Relaxed structures from a DFT study of these cases:
- an O vacancy with added H and F near the interface of amorphous Al2O3 on amorphous InGaZnO4
- an O vacancy near the interface of amorphous Al2O3 on amorphous InGaZnO4

They can include metastable forms and reference structures, such as a clean host or a free molecule. Learned potentials proposed many of the starting structures, and made any amorphous part.

A periodic cell (Al52FGa20HIn20O157Zn20, charge +2), relaxed in r2SCAN:
271
Lattice="11 0 0 0 11 0 0 0 25.6374" pbc="T T T"
O 7.549 9.488 0.23
Ga 8.313 3.722 0.309
O 0.29 9.909 0.255
In 2.553 3.903 0.464
Zn 6.966 0.273 0.711
Zn 3.567 0.529 0.699
O 5.702 7.182 0.679
Ga 5.79 5.302 1.007
In 9.393 9.096 1.027
O 8.951 5.301 1.131
In 3.575 7.498 1.083
O 5.896 3.229 1.162
In 10.924 6.144 1.183
O 1.393 7.699 1.159
O 3.896 5.29 1.401
O 9.081 2.62 1.613
Zn 10.977 2.892 1.632
O 3.343 9.802 1.623
O 0.428 0.975 1.74
O 3.126 2.209 1.671
Zn 1.456 9.618 1.859
O 0.915 4.465 2.185
O 5.839 0.348 2.405
O 8.756 10.635 2.427
O 9.555 7.579 2.54
Ga 5.799 2.189 2.612
O 6.339 5.479 2.873
Ga 10.34 0.312 3.041
Zn 8.441 5.802 2.994
O 4.199 7.598 3.102
Zn 4.426 4.792 3.29
Ga 2.845 2.033 3.461
Zn 8.838 2.892 3.493
O 0.353 9.737 3.504
In 4.25 9.83 3.511
O 0.887 6.719 3.735
O 7.122 2.207 3.909
O 4.581 2.851 3.897
Ga 1.126 4.869 3.999
Ga 10.613 8.025 3.994
In 7.307 10.872 4.077
O 2.937 0.376 4.19
O 9.482 4.54 4.211
In 5.995 7.172 4.244
Zn 2.705 7.146 4.255
O 1.602 2.987 4.391
O 6.026 9.249 4.364
O 10.085 1.445 4.473
O 3.031 5.224 4.527
O 7.895 6.742 5.025
Zn 1.562 10.251 5.012
O 2.888 8.854 5.099
O 8.678 10.004 5.437
Ga 5.774 2.472 5.483
Zn 0.012 2.93 5.661
O 6.433 0.785 5.828
O 10.554 8.1 5.814
O 0.753 4.854 5.93
In 8.434 4.824 6.016
O 6.454 4.092 6.101
O 4.993 6.824 6.081
In 2.708 3.947 6.251
In 9.674 0.529 6.388
O 4.122 2.303 6.527
In 8.556 8.153 6.549
Zn 0.263 6.515 6.719
O 0.719 10.72 6.697
O 9.349 2.803 6.795
In 3.88 8.338 6.859
Zn 2.72 0.904 7.046
O 1.372 2.418 7.114
Zn 5.388 5.344 7.228
O 4.097 10.409 7.265
O 9.381 6.163 7.397
O 1.696 7.673 7.579
In 6.361 10.829 7.617
O 6.991 8.793 7.778
O 3.818 4.462 7.942
Ga 0.725 9.279 7.866
O 8.463 0.423 8.099
O 6.105 1.904 8.546
Ga 4.402 2.71 8.456
F 7.467 4.57 8.506
In 8.121 2.537 8.552
O 10.056 9.023 8.649
In 0.434 2.874 8.9
O 4.242 8.337 8.986
O 3.291 1.167 9.109
Zn 9.307 5.496 9.248
Ga 3.879 10.247 9.162
O 5.62 6.048 9.29
O 1.953 9.671 9.302
H 6.446 5.53 9.35
Zn 2.375 7.607 9.415
O 0.024 0.953 9.535
O 9.632 3.62 9.63
In 6.297 8.182 9.675
O 5.694 10.434 9.74
O 1.815 3.818 10.038
In 9.345 10.902 9.97
Zn 1.669 0.312 10.246
O 10.972 6.48 10.201
O 8.156 7.072 10.184
Ga 9.851 7.917 10.163
O 4.609 3.341 10.278
Zn 6.082 1.309 10.502
O 8.059 1.494 10.564
Ga 4.418 5.174 10.624
O 3.034 6.519 10.783
Ga 3 2.836 11.156
O 9.762 9.366 11.315
In 1.187 5.255 11.54
O 2.19 1.327 11.738
In 9.183 2.786 11.798
O 3.358 9.425 11.824
O 5.874 8.549 11.923
O 5.39 6.007 12.016
Zn 7.521 6.295 11.979
Ga 4.193 7.597 11.975
O 5.197 1.276 12.2
O 3.135 4.329 12.232
O 10.956 3.667 12.263
O 8.124 4.543 12.342
Zn 4.98 10.384 12.41
O 10.131 1.044 12.772
Ga 0.941 1.25 13.088
Ga 9.805 8.929 13.121
O 8.281 7.774 13.181
O 0.563 8.251 13.339
Ga 2.289 9.148 13.348
Zn 4.365 4.946 13.539
O 3.276 7.396 13.52
O 0.782 5.571 13.606
Ga 5.947 2.057 13.664
O 7.813 2.198 13.714
Ga 6.683 8.475 13.757
O 5.903 3.859 13.968
Al 7.766 4.098 14.027
O 6.242 10.233 14.044
O 1.502 10.741 13.961
Al 0.103 4.009 14.062
O 1.107 2.568 14.294
Al 0.706 6.971 14.59
O 9.507 9.926 14.602
In 9.3 1.052 14.796
O 9.458 3.858 14.8
O 7.475 5.616 15.007
O 3.16 9.277 15.102
O 5.766 7.652 15.22
Al 3.673 7.554 15.347
O 5.331 1.486 15.352
O 4.158 5.74 15.357
O 10.234 7.227 15.514
O 1.996 6.814 15.739
Al 1.986 10.45 15.703
Al 6.175 10.957 15.665
O 3.103 3.45 15.822
Al 5.862 5.744 15.854
Al 8.683 6.491 16.014
Al 1.437 2.546 16.068
O 0.68 4.291 16.051
Al 2.456 5.087 16.095
Al 9.88 8.96 16.056
O 7.823 0.318 16.21
O 2.283 1.032 16.31
O 10.556 1.898 16.386
Al 4.619 2.792 16.413
O 8.247 8.239 16.371
O 0.498 9.66 16.39
Al 9.839 3.587 16.643
O 5.781 4.128 16.755
O 5.553 9.771 16.798
Al 6.571 8.26 16.944
O 8.102 2.807 17.208
O 8.942 5.154 17.17
O 3.971 7.686 17.295
O 6.662 6.431 17.371
Al 7.312 4.316 17.617
O 2.747 10.18 17.684
Al 7.918 1.157 17.771
O 4.32 1.965 17.927
O 2.531 5.235 17.86
Al 4.213 9.329 17.857
Al 2.656 1.083 18.15
O 1.547 2.604 18.056
Al 1 9.595 18.111
Al 2.756 6.896 18.351
O 10.328 3.52 18.483
O 6.506 0.554 18.649
O 1.396 7.962 18.59
O 10.211 9.106 18.584
O 9.352 0.824 18.744
Al 10.91 1.812 18.685
Al 1.175 4.325 18.656
O 6.786 8.535 18.721
O 0.898 0.229 18.843
O 0.132 5.758 18.897
Al 7.227 6.81 19.146
Al 9.473 5.054 19.222
O 7.491 4.743 19.322
O 8.961 6.84 19.341
Al 10.711 7.449 19.295
Al 5.139 1.535 19.473
O 4.573 9.36 19.64
Al 9.494 10.317 19.668
Al 6.404 9.992 19.802
O 3.361 0.909 19.886
O 3.487 6.75 19.955
O 1.903 4.255 20.353
O 5.978 6.405 20.351
O 0.466 1.934 20.469
O 6.007 2.817 20.462
O 8.01 10.21 20.531
Al 0.995 0.213 20.736
Al 4.867 7.778 20.749
Al 6.178 4.636 20.778
O 5.585 0.369 20.886
O 9.796 4.708 20.949
O 2.091 9.774 20.863
O 0.121 7.486 21.024
Al 3.781 10.497 20.952
Al 2.974 5.489 21.069
O 10.464 10.386 21.096
Al 1.327 3.016 21.493
O 6.221 8.792 21.474
O 4.405 4.593 21.648
Al 6.611 1.668 21.823
Al 0.077 5.789 21.825
Al 1.684 8.181 21.781
O 3.631 8.239 22.02
Al 7.612 9.628 22.149
O 1.847 6.288 22.169
O 8.282 2.343 22.255
O 7.214 4.862 22.291
Al 8.891 4.187 22.388
O 2.717 2.467 22.517
O 1.02 0.479 22.555
O 0.463 3.991 22.651
O 3.89 10.941 22.77
Al 4.166 3.386 22.923
Al 10.631 10.245 22.882
O 7.006 0.109 23.03
O 9.081 9.085 23.006
O 5.626 2.403 23.14
O 9.805 5.934 23.108
Al 2.494 0.862 23.321
O 0.789 8.862 23.293
Al 4.15 7.899 23.645
Al 6.607 5.769 23.687
O 5.044 6.436 23.654
Al 9.294 7.464 23.764
Al 5.366 10.825 23.759
Al 8.714 1.707 23.869
O 10.021 0.534 24.208
O 9.334 3.532 24.219
O 7.593 7.174 24.203
Al 0.108 3.957 24.337
O 5.349 9.12 24.27
O 4.081 3.493 24.7
O 2.835 8.015 24.79
O 2.173 0.542 24.987
Al 5.726 2.624 25.02
Al 1.05 8.383 25.024
O 6.733 4.617 25.076
O 7.518 1.951 25.182
O 1.005 5.166 25.236
O 10.272 7.658 25.244
Al 6.552 8.219 25.203
O 5.211 0.805 25.254
O 0.626 2.596 25.353
Al 0.463 0.746 25.503

A periodic cell (Al52FGa20HIn20O157Zn20, charge +2), relaxed in HSE06:
271
Lattice="11 0 0 0 11 0 0 0 25.6374" pbc="T T T"
O 7.535 9.46 0.22
O 0.257 9.891 0.233
Ga 8.306 3.713 0.28
In 2.551 3.892 0.447
O 5.666 7.183 0.644
Zn 6.92 0.24 0.677
Zn 3.541 0.528 0.682
Ga 5.763 5.307 0.978
In 9.372 9.071 1.01
O 5.868 3.224 1.146
O 8.955 5.291 1.082
In 10.918 6.12 1.14
In 3.554 7.5 1.066
O 1.375 7.681 1.129
O 3.876 5.286 1.381
O 9.067 2.632 1.601
Zn 10.97 2.878 1.6
O 3.32 9.805 1.625
O 0.394 0.952 1.712
O 3.078 2.209 1.665
Zn 1.433 9.612 1.827
O 0.891 4.461 2.184
O 5.831 0.353 2.375
O 8.753 10.591 2.434
O 9.564 7.552 2.507
Ga 5.803 2.181 2.593
O 6.317 5.502 2.837
Zn 8.416 5.784 2.932
Ga 10.327 0.29 3.026
O 4.17 7.599 3.078
Zn 4.418 4.771 3.264
Ga 2.834 2.029 3.46
Zn 8.834 2.86 3.488
O 0.349 9.722 3.488
In 4.21 9.822 3.512
O 0.914 6.715 3.744
O 7.111 2.175 3.899
O 4.577 2.831 3.875
Ga 1.155 4.866 3.987
Ga 10.625 8.002 3.951
In 7.279 10.873 4.055
O 2.918 0.372 4.183
O 9.418 4.545 4.177
In 5.955 7.191 4.213
Zn 2.726 7.135 4.282
O 6.01 9.255 4.285
O 1.603 2.989 4.404
O 10.094 1.43 4.457
O 3.05 5.202 4.537
O 7.819 6.748 5.023
Zn 1.543 10.235 5.01
O 2.882 8.854 5.112
O 8.619 10.028 5.446
Ga 5.753 2.462 5.47
Zn 0.012 2.943 5.688
O 6.4 0.778 5.827
O 10.485 8.087 5.76
O 0.755 4.872 5.918
O 6.431 4.101 6.035
In 8.399 4.827 5.958
O 4.939 6.884 6.051
In 2.694 3.95 6.272
In 9.648 0.534 6.363
O 4.119 2.328 6.539
In 8.503 8.155 6.481
Zn 0.238 6.547 6.688
O 0.69 10.732 6.689
O 9.306 2.795 6.752
In 3.787 8.322 6.919
Zn 2.741 0.93 7.068
Zn 5.35 5.358 7.106
O 1.363 2.461 7.159
O 9.334 6.162 7.348
O 4.094 10.396 7.269
O 1.661 7.718 7.589
In 6.363 10.833 7.614
O 7.039 8.813 7.812
O 3.851 4.473 7.941
Ga 0.742 9.338 7.904
O 8.478 0.428 8.098
Ga 4.418 2.721 8.49
F 7.389 4.516 8.475
O 6.123 1.922 8.582
In 8.158 2.515 8.555
O 10.103 9.073 8.722
In 0.447 2.95 8.948
O 4.21 8.341 9.015
O 3.319 1.181 9.093
Zn 9.09 5.51 9.16
H 6.495 5.571 9.205
O 5.699 6.129 9.211
Ga 3.879 10.235 9.156
O 1.961 9.733 9.324
Zn 2.175 7.603 9.546
O 0.022 1.039 9.581
O 9.625 3.708 9.577
In 6.285 8.228 9.674
O 5.704 10.434 9.717
In 9.395 10.896 9.957
O 1.809 3.899 10.076
Zn 1.702 0.413 10.225
O 8.299 7.023 10.201
Ga 9.955 7.935 10.219
O 4.569 3.418 10.31
O 0.37 6.801 10.318
Zn 6.146 1.269 10.514
Ga 4.525 5.259 10.482
O 8.127 1.502 10.558
O 3.148 6.501 10.771
Ga 2.975 2.947 11.229
O 9.736 9.388 11.357
In 1.224 5.303 11.629
O 2.211 1.388 11.747
In 9.204 2.772 11.841
O 5.903 8.531 11.897
O 3.378 9.407 11.865
O 5.44 5.98 11.971
Zn 7.564 6.281 12.004
Ga 4.221 7.585 11.97
O 5.264 1.264 12.204
O 10.958 3.69 12.268
O 3.001 4.311 12.422
O 8.147 4.521 12.369
Zn 4.969 10.385 12.452
O 10.161 1.062 12.827
Ga 0.979 1.257 13.11
O 8.292 7.779 13.198
Ga 9.809 8.949 13.162
O 0.56 8.266 13.416
Ga 2.299 9.117 13.372
Zn 4.4 4.96 13.499
O 3.311 7.371 13.518
O 0.667 5.607 13.647
Ga 5.966 2.062 13.677
O 7.827 2.188 13.732
Ga 6.695 8.464 13.77
O 5.922 3.863 13.987
O 1.551 10.743 13.958
Al 0.092 4.006 14.078
Al 7.784 4.086 14.051
O 6.233 10.209 14.057
O 1.088 2.568 14.324
Al 0.67 6.98 14.663
O 9.506 9.93 14.651
In 9.314 1.054 14.825
O 9.461 3.826 14.83
O 7.495 5.606 15.024
O 3.154 9.243 15.116
O 5.769 7.63 15.217
O 5.333 1.476 15.349
Al 3.682 7.524 15.347
O 4.169 5.718 15.364
O 10.221 7.235 15.61
O 2.009 6.788 15.743
Al 1.996 10.44 15.704
Al 6.177 10.948 15.672
O 3.105 3.432 15.846
Al 5.87 5.709 15.846
Al 1.439 2.542 16.089
O 0.686 4.282 16.083
Al 2.471 5.068 16.105
Al 8.655 6.5 16.073
Al 9.869 8.968 16.122
O 7.814 0.331 16.214
O 2.281 1.021 16.317
O 10.557 1.886 16.424
Al 4.62 2.775 16.419
O 8.217 8.253 16.383
O 0.511 9.655 16.387
Al 9.846 3.578 16.662
O 5.787 4.107 16.762
O 5.548 9.761 16.796
Al 6.542 8.239 16.942
O 8.106 2.799 17.235
O 8.943 5.138 17.193
O 3.98 7.673 17.3
O 6.681 6.409 17.359
Al 7.312 4.304 17.626
O 2.751 10.171 17.684
Al 7.911 1.15 17.78
O 4.323 1.944 17.928
O 2.531 5.226 17.868
Al 4.213 9.318 17.856
Al 2.657 1.071 18.149
O 1.552 2.589 18.064
Al 1.011 9.587 18.099
Al 2.752 6.888 18.346
O 10.337 3.513 18.494
O 10.197 9.093 18.532
Al 1.165 4.314 18.645
O 1.392 7.955 18.585
O 6.502 0.538 18.654
O 9.349 0.807 18.737
Al 10.908 1.796 18.662
O 6.744 8.503 18.721
O 0.891 0.21 18.837
O 0.128 5.751 18.893
Al 7.216 6.788 19.147
Al 9.47 5.051 19.21
O 7.474 4.744 19.326
O 8.954 6.835 19.321
Al 10.705 7.439 19.277
Al 5.134 1.516 19.472
O 4.561 9.355 19.638
Al 9.493 10.298 19.644
Al 6.392 9.973 19.799
O 3.361 0.895 19.88
O 3.482 6.742 19.95
O 1.891 4.247 20.346
O 5.968 6.395 20.355
O 0.463 1.916 20.455
O 5.992 2.809 20.456
O 8.008 10.176 20.505
Al 0.981 0.199 20.724
Al 4.859 7.771 20.741
Al 6.163 4.627 20.777
O 5.583 0.36 20.885
O 9.779 4.707 20.937
O 2.079 9.765 20.855
Al 3.767 10.482 20.942
O 0.108 7.48 21.005
Al 2.962 5.481 21.059
O 10.456 10.361 21.075
Al 1.313 3.006 21.474
O 6.208 8.793 21.461
O 4.387 4.58 21.647
Al 6.601 1.667 21.81
Al 0.063 5.781 21.802
Al 1.669 8.17 21.764
O 3.618 8.234 22.007
O 1.829 6.283 22.148
Al 7.604 9.624 22.13
O 8.265 2.341 22.24
O 7.2 4.85 22.287
Al 8.882 4.186 22.378
O 0.998 0.461 22.54
O 2.693 2.453 22.51
O 0.445 3.98 22.629
O 3.872 10.936 22.752
Al 4.148 3.363 22.908
Al 10.615 10.227 22.862
O 7.007 0.107 23.015
O 9.066 9.073 22.987
O 5.605 2.38 23.129
O 9.793 5.927 23.088
Al 2.47 0.844 23.303
O 0.771 8.846 23.276
O 5.042 6.454 23.637
Al 4.138 7.91 23.631
Al 6.593 5.765 23.674
Al 9.283 7.454 23.744
Al 5.356 10.835 23.724
Al 8.69 1.694 23.847
O 9.997 0.521 24.181
O 9.322 3.521 24.198
O 7.584 7.165 24.185
O 5.341 9.132 24.243
Al 0.099 3.928 24.313
O 4.068 3.481 24.682
O 2.825 8.019 24.779
O 2.148 0.523 24.967
Al 5.712 2.616 25.007
Al 1.032 8.375 25.005
O 6.714 4.617 25.067
O 5.192 0.798 25.232
O 7.501 1.951 25.163
O 1.002 5.121 25.225
O 10.26 7.645 25.222
Al 6.531 8.209 25.17
O 0.604 2.57 25.329
Al 0.435 0.727 25.477
